Relaxed structures from a DFT study of CHCC adsorbed on Si-terminated IrSi(011) (axes b < a < c)

They can include metastable forms and reference structures, such as a clean host or a free molecule. Learned potentials proposed many of the starting structures, and made any amorphous part.

A slab (C3HIr48Si48), relaxed in rev-vdW-DF2 with the first 48 atoms held:
100
Lattice="13.176 0 0 -5.5698 11.9409 0 0 0 22.5" pbc="T T F"
Si 6.923 2.416 6
Si -0.296 2.818 6
Si 2.237 5.401 6
Si 8.194 5.803 6
Si -2.449 8.386 6
Si 3.507 8.788 6
Si 6.04 11.371 6
Si -1.179 11.774 6
Ir 0.398 0.6 6.788
Ir 4.62 2.107 6.788
Ir 8.888 3.585 6.788
Ir -0.066 5.092 6.788
Ir 4.201 6.571 6.788
Ir 8.423 8.078 6.788
Ir -0.485 9.556 6.788
Ir 3.737 11.063 6.788
Ir 6.696 0.194 7.05
Ir 10.963 1.672 7.05
Ir 2.009 3.179 7.05
Ir 6.277 4.657 7.05
Ir -2.677 6.164 7.05
Ir 1.59 7.643 7.05
Ir 5.812 9.15 7.05
Ir -3.096 10.628 7.05
Si 2.703 0.961 7.837
Si 8.66 1.364 7.837
Si 11.193 3.947 7.837
Si 3.973 4.349 7.837
Si 6.506 6.932 7.837
Si -0.713 7.334 7.837
Si 1.82 9.917 7.837
Si 7.777 10.319 7.837
Si 12.434 0.724 8.916
Si 5.215 1.126 8.916
Si 7.747 3.709 8.916
Si 0.528 4.111 8.916
Si 3.061 6.694 8.916
Si 9.018 7.096 8.916
Si -1.625 9.68 8.916
Si 4.331 10.082 8.916
Ir 10.131 0.415 9.704
Ir 1.222 1.894 9.704
Ir 5.444 3.401 9.704
Ir 9.712 4.879 9.704
Ir 0.758 6.386 9.704
Ir 5.025 7.864 9.704
Ir -3.929 9.371 9.704
Ir 0.339 10.849 9.704
Ir 7.521 1.512 9.909
Ir -1.381 2.968 9.904
Ir 2.837 4.484 9.918
Ir 7.115 5.959 9.917
Ir -1.849 7.468 9.911
Ir 6.638 10.449 9.917
Ir -2.266 11.922 9.926
Ir 2.449 8.988 9.988
Si 3.519 2.259 10.726
Si -1.176 5.247 10.727
Si 4.829 5.611 10.73
Si 7.35 8.23 10.733
Si 0.125 8.621 10.737
Si 2.601 11.28 10.73
Si 9.502 2.652 10.751
Si -4.553 11.595 10.78
Si 3.881 7.982 11.845
Si 5.206 11.448 11.758
Si 0.079 2.065 11.87
Si 6.136 2.418 11.893
Si 8.583 5.063 11.892
Si 1.433 5.422 11.883
Si -3.252 8.437 11.858
Si -0.788 11.053 11.89
Ir 6.887 0.215 12.612
Ir 10.959 1.822 12.563
Ir 2.127 3.188 12.558
Ir 6.277 4.762 12.57
Ir -2.549 6.217 12.563
Ir 1.564 7.75 12.576
Ir 5.898 9.166 12.585
Ir -3.136 10.746 12.638
Ir 3.312 10.144 12.712
Ir 4.171 1.281 12.776
Ir 8.364 2.823 12.816
Ir -0.514 4.276 12.771
Ir 3.677 5.794 12.791
Ir 7.99 7.291 12.789
Ir -1.018 8.821 12.791
Ir 7.412 11.787 12.833
Si 4.394 3.548 13.403
Si 10.337 3.995 13.419
Si -0.301 6.554 13.402
Si 5.684 6.922 13.423
Si 0.972 9.964 13.442
Si 1.824 0.988 13.459
Si 9.14 0.585 13.552
Si 8.331 9.48 13.68
C 6.794 10.232 14.418
C 5.532 10.552 14.431
C 4.188 10.983 14.541
H 3.656 10.682 15.453

A slab (C3HIr48Si48), relaxed in rev-vdW-DF2 with the first 48 atoms held:
100
Lattice="13.176 0 0 -5.5698 11.9409 0 0 0 22.5" pbc="T T F"
Si 6.923 2.416 6
Si -0.296 2.818 6
Si 2.237 5.401 6
Si 8.194 5.803 6
Si -2.449 8.386 6
Si 3.507 8.788 6
Si 6.04 11.371 6
Si -1.179 11.774 6
Ir 0.398 0.6 6.788
Ir 4.62 2.107 6.788
Ir 8.888 3.585 6.788
Ir -0.066 5.092 6.788
Ir 4.201 6.571 6.788
Ir 8.423 8.078 6.788
Ir -0.485 9.556 6.788
Ir 3.737 11.063 6.788
Ir 6.696 0.194 7.05
Ir 10.963 1.672 7.05
Ir 2.009 3.179 7.05
Ir 6.277 4.657 7.05
Ir -2.677 6.164 7.05
Ir 1.59 7.643 7.05
Ir 5.812 9.15 7.05
Ir -3.096 10.628 7.05
Si 2.703 0.961 7.837
Si 8.66 1.364 7.837
Si 11.193 3.947 7.837
Si 3.973 4.349 7.837
Si 6.506 6.932 7.837
Si -0.713 7.334 7.837
Si 1.82 9.917 7.837
Si 7.777 10.319 7.837
Si 12.434 0.724 8.916
Si 5.215 1.126 8.916
Si 7.747 3.709 8.916
Si 0.528 4.111 8.916
Si 3.061 6.694 8.916
Si 9.018 7.096 8.916
Si -1.625 9.68 8.916
Si 4.331 10.082 8.916
Ir 10.131 0.415 9.704
Ir 1.222 1.894 9.704
Ir 5.444 3.401 9.704
Ir 9.712 4.879 9.704
Ir 0.758 6.386 9.704
Ir 5.025 7.864 9.704
Ir -3.929 9.371 9.704
Ir 0.339 10.849 9.704
Ir 7.529 1.506 9.919
Ir -1.369 2.987 9.926
Ir 2.836 4.491 9.916
Ir 7.118 5.963 9.91
Ir -1.86 7.462 9.917
Ir 2.425 8.947 9.928
Ir 6.641 10.46 9.915
Ir -2.263 11.934 9.964
Si 3.51 2.286 10.729
Si 9.519 2.649 10.744
Si 4.82 5.639 10.737
Si 7.281 8.258 10.734
Si 2.636 11.225 10.742
Si -1.175 5.265 10.782
Si 0.126 8.629 10.763
Si -4.541 11.587 10.775
Si -3.301 8.463 11.779
Si 0.108 2.098 11.902
Si 6.147 2.484 11.882
Si 8.615 5.111 11.873
Si 1.423 5.47 11.874
Si 3.9 8.1 11.89
Si -0.755 11.057 11.861
Si 5.286 11.433 11.894
Ir 6.852 0.269 12.583
Ir 10.996 1.829 12.597
Ir 2.139 3.246 12.576
Ir 6.285 4.817 12.575
Ir 1.572 7.775 12.616
Ir 5.953 9.211 12.631
Ir -2.556 6.285 12.67
Ir 7.969 7.28 12.728
Ir -3.016 10.722 12.687
Ir 4.191 1.325 12.761
Ir 8.395 2.88 12.804
Ir -0.491 4.345 12.836
Ir 3.669 5.844 12.786
Ir 3.32 10.296 12.802
Ir 7.525 11.755 12.831
Ir -0.968 8.868 12.884
Si 9.109 0.63 13.415
Si 1.866 1.022 13.433
Si 4.405 3.599 13.391
Si 10.371 4.029 13.443
Si 5.646 7 13.422
Si 1.021 9.992 13.438
Si 8.229 9.499 13.603
Si -0.196 6.551 13.718
C -1.722 7.406 14.466
C -2.371 8.551 14.559
C -3.312 9.607 14.624
H -3.305 10.226 15.528

A slab (C3HIr48Si48), relaxed in rev-vdW-DF2 with the first 48 atoms held:
100
Lattice="13.176 0 0 -5.5698 11.9409 0 0 0 22.5" pbc="T T F"
Si 6.923 2.416 6
Si -0.296 2.818 6
Si 2.237 5.401 6
Si 8.194 5.803 6
Si -2.449 8.386 6
Si 3.507 8.788 6
Si 6.04 11.371 6
Si -1.179 11.774 6
Ir 0.398 0.6 6.788
Ir 4.62 2.107 6.788
Ir 8.888 3.585 6.788
Ir -0.066 5.092 6.788
Ir 4.201 6.571 6.788
Ir 8.423 8.078 6.788
Ir -0.485 9.556 6.788
Ir 3.737 11.063 6.788
Ir 6.696 0.194 7.05
Ir 10.963 1.672 7.05
Ir 2.009 3.179 7.05
Ir 6.277 4.657 7.05
Ir -2.677 6.164 7.05
Ir 1.59 7.643 7.05
Ir 5.812 9.15 7.05
Ir -3.096 10.628 7.05
Si 2.703 0.961 7.837
Si 8.66 1.364 7.837
Si 11.193 3.947 7.837
Si 3.973 4.349 7.837
Si 6.506 6.932 7.837
Si -0.713 7.334 7.837
Si 1.82 9.917 7.837
Si 7.777 10.319 7.837
Si 12.434 0.724 8.916
Si 5.215 1.126 8.916
Si 7.747 3.709 8.916
Si 0.528 4.111 8.916
Si 3.061 6.694 8.916
Si 9.018 7.096 8.916
Si -1.625 9.68 8.916
Si 4.331 10.082 8.916
Ir 10.131 0.415 9.704
Ir 1.222 1.894 9.704
Ir 5.444 3.401 9.704
Ir 9.712 4.879 9.704
Ir 0.758 6.386 9.704
Ir 5.025 7.864 9.704
Ir -3.929 9.371 9.704
Ir 0.339 10.849 9.704
Ir 7.531 1.508 9.918
Ir 11.792 2.953 9.92
Ir 2.835 4.483 9.907
Ir -1.85 7.475 9.91
Ir 2.425 8.941 9.912
Ir 6.638 10.484 9.907
Ir -2.269 11.918 9.921
Ir 7.133 5.997 9.992
Si 3.51 2.261 10.721
Si -1.149 5.236 10.683
Si 4.809 5.629 10.733
Si 7.31 8.305 10.679
Si 0.137 8.615 10.723
Si 2.636 11.229 10.731
Si 9.531 2.599 10.789
Si -4.548 11.588 10.783
Si 8.558 4.959 11.823
Si -3.28 8.469 11.815
Si 0.046 2.06 11.912
Si 6.114 2.441 11.888
Si 1.405 5.421 11.87
Si 3.887 8.069 11.873
Si -0.816 11.052 11.888
Si 5.25 11.44 11.906
Ir -2.576 6.215 12.425
Ir 2.11 3.208 12.531
Ir 5.982 9.158 12.535
Ir 6.83 0.234 12.575
Ir 6.224 4.76 12.586
Ir 1.576 7.77 12.558
Ir 10.938 1.813 12.696
Ir -0.581 4.276 12.744
Ir 7.957 7.123 12.675
Ir -3.113 10.729 12.65
Ir 4.154 1.291 12.772
Ir 8.347 2.84 12.821
Ir 3.636 5.821 12.769
Ir -1.033 8.788 12.765
Ir 3.299 10.25 12.769
Ir 7.475 11.756 12.846
Si 9.073 0.578 13.448
Si 1.833 1.004 13.43
Si 4.361 3.568 13.403
Si -0.295 6.541 13.366
Si 5.601 6.981 13.414
Si 0.947 9.955 13.385
Si 10.263 4.082 13.64
Si 8.177 9.495 13.618
C 9.142 6.797 14.512
C 10.127 5.779 14.564
C 8.587 7.97 14.624
H -2.244 5.962 15.289

A slab (C3HIr48Si48), relaxed in rev-vdW-DF2 with the first 48 atoms held:
100
Lattice="13.176 0 0 -5.5698 11.9409 0 0 0 22.5" pbc="T T F"
Si 6.923 2.416 6
Si -0.296 2.818 6
Si 2.237 5.401 6
Si 8.194 5.803 6
Si -2.449 8.386 6
Si 3.507 8.788 6
Si 6.04 11.371 6
Si -1.179 11.774 6
Ir 0.398 0.6 6.788
Ir 4.62 2.107 6.788
Ir 8.888 3.585 6.788
Ir -0.066 5.092 6.788
Ir 4.201 6.571 6.788
Ir 8.423 8.078 6.788
Ir -0.485 9.556 6.788
Ir 3.737 11.063 6.788
Ir 6.696 0.194 7.05
Ir 10.963 1.672 7.05
Ir 2.009 3.179 7.05
Ir 6.277 4.657 7.05
Ir -2.677 6.164 7.05
Ir 1.59 7.643 7.05
Ir 5.812 9.15 7.05
Ir -3.096 10.628 7.05
Si 2.703 0.961 7.837
Si 8.66 1.364 7.837
Si 11.193 3.947 7.837
Si 3.973 4.349 7.837
Si 6.506 6.932 7.837
Si -0.713 7.334 7.837
Si 1.82 9.917 7.837
Si 7.777 10.319 7.837
Si 12.434 0.724 8.916
Si 5.215 1.126 8.916
Si 7.747 3.709 8.916
Si 0.528 4.111 8.916
Si 3.061 6.694 8.916
Si 9.018 7.096 8.916
Si -1.625 9.68 8.916
Si 4.331 10.082 8.916
Ir 10.131 0.415 9.704
Ir 1.222 1.894 9.704
Ir 5.444 3.401 9.704
Ir 9.712 4.879 9.704
Ir 0.758 6.386 9.704
Ir 5.025 7.864 9.704
Ir -3.929 9.371 9.704
Ir 0.339 10.849 9.704
Ir -1.362 2.982 9.887
Ir 2.833 4.487 9.908
Ir 7.112 5.954 9.906
Ir -1.849 7.471 9.907
Ir 2.424 8.945 9.915
Ir 6.638 10.454 9.91
Ir -2.262 11.926 9.909
Ir 7.542 1.533 9.975
Si 3.5 2.267 10.727
Si 9.539 2.669 10.691
Si -1.175 5.253 10.745
Si 4.81 5.636 10.738
Si 7.319 8.234 10.731
Si 0.133 8.615 10.746
Si 2.641 11.219 10.741
Si -4.558 11.602 10.729
Si 0.079 2.102 11.866
Si 6.063 2.451 11.854
Si 8.601 5.075 11.879
Si 1.437 5.465 11.885
Si 3.893 8.082 11.882
Si -3.238 8.432 11.881
Si -0.792 11.061 11.882
Si 5.213 11.417 11.904
Ir 10.923 1.816 12.447
Ir 6.836 0.227 12.53
Ir 2.137 3.24 12.568
Ir 6.263 4.804 12.558
Ir -2.535 6.21 12.571
Ir 1.588 7.797 12.597
Ir 5.958 9.204 12.566
Ir -3.1 10.778 12.573
Ir 8.271 2.804 12.695
Ir 4.173 1.316 12.787
Ir -0.498 4.284 12.796
Ir 3.67 5.844 12.802
Ir 7.994 7.271 12.78
Ir -1.012 8.827 12.797
Ir 3.305 10.271 12.791
Ir 7.465 11.8 12.777
Si 1.827 1.027 13.407
Si 4.38 3.603 13.409
Si -0.299 6.574 13.409
Si 5.658 6.998 13.406
Si 8.206 9.559 13.403
Si 0.967 9.992 13.438
Si 10.405 3.982 13.533
Si 9.128 0.571 13.645
C 9.06 3.466 14.64
C 8.777 2.417 15.345
C 8.691 1.09 15.428
H 8.177 0.478 16.169

A slab (C3HIr48Si48), relaxed in rev-vdW-DF2 with the first 48 atoms held:
100
Lattice="13.176 0 0 -5.5698 11.9409 0 0 0 22.5" pbc="T T F"
Si 6.923 2.416 6
Si -0.296 2.818 6
Si 2.237 5.401 6
Si 8.194 5.803 6
Si -2.449 8.386 6
Si 3.507 8.788 6
Si 6.04 11.371 6
Si -1.179 11.774 6
Ir 0.398 0.6 6.788
Ir 4.62 2.107 6.788
Ir 8.888 3.585 6.788
Ir -0.066 5.092 6.788
Ir 4.201 6.571 6.788
Ir 8.423 8.078 6.788
Ir -0.485 9.556 6.788
Ir 3.737 11.063 6.788
Ir 6.696 0.194 7.05
Ir 10.963 1.672 7.05
Ir 2.009 3.179 7.05
Ir 6.277 4.657 7.05
Ir -2.677 6.164 7.05
Ir 1.59 7.643 7.05
Ir 5.812 9.15 7.05
Ir -3.096 10.628 7.05
Si 2.703 0.961 7.837
Si 8.66 1.364 7.837
Si 11.193 3.947 7.837
Si 3.973 4.349 7.837
Si 6.506 6.932 7.837
Si -0.713 7.334 7.837
Si 1.82 9.917 7.837
Si 7.777 10.319 7.837
Si 12.434 0.724 8.916
Si 5.215 1.126 8.916
Si 7.747 3.709 8.916
Si 0.528 4.111 8.916
Si 3.061 6.694 8.916
Si 9.018 7.096 8.916
Si -1.625 9.68 8.916
Si 4.331 10.082 8.916
Ir 10.131 0.415 9.704
Ir 1.222 1.894 9.704
Ir 5.444 3.401 9.704
Ir 9.712 4.879 9.704
Ir 0.758 6.386 9.704
Ir 5.025 7.864 9.704
Ir -3.929 9.371 9.704
Ir 0.339 10.849 9.704
Ir 7.514 1.498 9.908
Ir 11.785 2.965 9.879
Ir 2.837 4.487 9.904
Ir 7.113 5.964 9.913
Ir -1.855 7.462 9.918
Ir 2.425 8.944 9.919
Ir -2.254 11.93 9.912
Ir 6.671 10.488 9.977
Si 3.525 2.266 10.743
Si 9.463 2.688 10.713
Si 4.819 5.63 10.723
Si 0.117 8.621 10.727
Si 2.604 11.224 10.727
Si -1.183 5.239 10.782
Si 7.324 8.234 10.752
Si -4.493 11.595 10.764
Si 0.133 2.119 11.757
Si 5.163 11.332 11.827
Si 6.107 2.454 11.896
Si 8.617 5.087 11.893
Si 1.386 5.425 11.869
Si 3.893 8.073 11.884
Si -3.259 8.464 11.89
Si -0.847 11.078 11.903
Ir 10.986 1.719 12.441
Ir 2.149 3.245 12.535
Ir 6.809 0.244 12.565
Ir 6.294 4.791 12.554
Ir -2.539 6.196 12.629
Ir 1.562 7.758 12.556
Ir 5.945 9.177 12.612
Ir -3.156 10.838 12.669
Ir 4.155 1.331 12.822
Ir 8.397 2.853 12.813
Ir 3.66 5.815 12.767
Ir 8.004 7.281 12.802
Ir -1.036 8.811 12.781
Ir 3.264 10.257 12.792
Ir 7.327 11.743 12.752
Ir -0.511 4.249 12.876
Si 9.049 0.617 13.387
Si 4.396 3.604 13.421
Si 5.64 6.968 13.392
Si 0.925 9.968 13.399
Si -0.313 6.569 13.454
Si 8.194 9.565 13.475
Si 1.794 1.093 13.627
Si 10.284 4.047 13.695
C 0.006 1.199 14.216
C 12.141 2.161 14.159
C -1.498 3.34 14.786
H -1.068 3.726 15.718
